Relaxed surfaces of CaPdSi3 (I4mm)

Miller indices refer to the conventional cell with roughly a = 4.2 Å, c = 9.8 Å. A slab's termination, or an adsorbate's site, needn't be the most stable one. Unless it was free, the lattice is the bulk crystal's, which may come from another functional.

A (100) slab (6 Ca, 6 Pd and 18 Si atoms), relaxed in r2SCAN:
30
Lattice="4.1969 0 0 0 9.9887 0 0 0 25.5121" pbc="T T F"
Si 2.098 7.434 7.435
Si 0 6.097 7.574
Si 2.098 2.437 7.742
Pd 0 3.654 7.65
Ca 0 9.943 7.667
Si 0 2.38 9.607
Pd 2.098 8.578 9.64
Si 2.098 0.988 9.657
Ca 2.098 4.991 9.659
Si 0 7.395 9.682
Pd 0 3.557 11.718
Si 0 5.95 11.716
Si 2.098 7.353 11.708
Ca 0 9.967 11.71
Si 2.098 2.382 11.782
Si 0 7.377 13.73
Si 2.098 0.955 13.796
Si 0 2.359 13.804
Ca 2.098 4.973 13.802
Pd 2.098 8.552 13.794
Si 2.098 2.4 15.83
Pd 0 3.583 15.872
Si 0 5.982 15.855
Si 2.098 7.375 15.905
Ca 0 9.986 15.853
Ca 2.098 4.949 17.845
Si 0 7.431 17.77
Si 2.098 1.103 17.938
Pd 2.098 8.649 17.862
Si 0 2.44 18.077

A (110) slab (5 Ca, 5 Pd and 15 Si atoms), relaxed in r2SCAN with the first 10 atoms held:
25
Lattice="5.8095 0 0 -2.7776 5.1025 0 0 0 28.3743" pbc="T T F"
Si 2.82 0.051 11.961
Si 4.336 2.602 11.961
Ca 5.794 0.009 13.445
Si 2.384 2.035 13.445
Pd 0.318 3.263 13.445
Si 2.82 0.051 14.929
Si 4.336 2.602 14.929
Pd 4.611 0.712 16.413
Ca 1.501 2.56 16.413
Si -1.909 4.587 16.413
Si 2.42 2.014 7.533
Ca 5.782 0.016 7.664
Pd 0.417 3.204 7.707
Si 2.83 0.114 8.919
Si 4.285 2.562 8.919
Pd 4.599 0.72 10.478
Ca 1.484 2.57 10.523
Si -1.902 4.582 10.468
Si 2.825 0.124 17.901
Si 4.274 2.562 17.901
Si 2.252 2.114 19.358
Pd 0.239 3.31 19.384
Ca -2.681 5.045 19.366
Si 3.076 0.267 20.581
Si 4.268 2.273 20.581

A (112) slab (6 Ca, 6 Pd and 18 Si atoms), relaxed in r2SCAN with the first 10 atoms held:
30
Lattice="5.8095 0 0 0 5.9352 0 0 0 29.004" pbc="T T F"
Pd 0.063 0 12.612
Si 4.081 1.484 13.274
Ca 1.247 2.968 13.315
Si 4.081 4.451 13.274
Si 2.13 0 13.84
Pd 4.357 2.968 15.164
Si 2.565 1.484 15.825
Si 2.565 4.451 15.825
Ca 5.54 0 15.867
Si 0.614 2.968 16.392
Pd 2.816 0 7.819
Si 1.038 1.477 8.253
Ca 4.061 2.968 8.25
Si 1.038 4.458 8.253
Si 4.986 0 8.607
Pd 1.53 2.968 10.149
Si 5.573 1.399 10.661
Si 5.573 4.536 10.661
Ca 2.741 0 10.82
Si 3.689 2.968 11.26
Pd 2.788 0 17.716
Ca 4.038 2.968 18.312
Si 1.035 1.497 18.431
Si 1.035 4.438 18.431
Si 4.872 0 18.893
Pd 1.444 2.968 20.349
Ca 2.551 0 20.908
Si 5.446 1.348 20.897
Si 5.446 4.587 20.897
Si 3.676 2.968 21.325

A (101) slab (8 Ca, 8 Pd and 24 Si atoms), relaxed in r2SCAN with the first 18 atoms held:
40
Lattice="5.8095 0 0 -2.7776 7.827 0 0 0 30.4968" pbc="T T F"
Si 1.304 1.745 12.315
Si 2.82 5.659 12.315
Pd 3.095 3.302 12.781
Pd -1.198 7.215 12.781
Si -0.648 2.501 13.712
Si 0.868 6.415 13.712
Si 5.597 0.082 14.25
Si 1.304 3.996 14.25
Ca 2.763 1.18 15.248
Ca -1.531 5.094 15.248
Si -0.212 2.333 16.184
Si 1.304 6.246 16.184
Pd 1.579 3.889 16.65
Pd -2.714 7.802 16.65
Si 3.646 3.088 17.581
Si -0.648 7.002 17.581
Si 4.081 0.669 18.119
Si -0.212 4.583 18.119
Ca 5.737 0.033 7.833
Si 2.776 1.197 8.56
Si -1.615 5.105 8.672
Pd 4.576 2.745 9.016
Pd 0.198 6.666 8.983
Si 0.889 1.988 9.798
Si 2.234 5.814 9.809
Si 2.792 3.48 10.357
Si -1.577 7.245 10.422
Ca 4.276 0.605 11.4
Ca -0.008 4.493 11.428
Ca 1.258 1.774 19.066
Ca 2.792 5.659 19.058
Si 4.181 2.89 20.029
Si -0.167 6.811 19.995
Pd 4.399 0.545 20.502
Pd 0.12 4.46 20.522
Si 2.242 3.605 21.379
Si -2.057 7.582 21.364
Si 2.575 1.231 21.986
Si -1.699 5.187 22.043
Ca 1.215 6.281 22.665
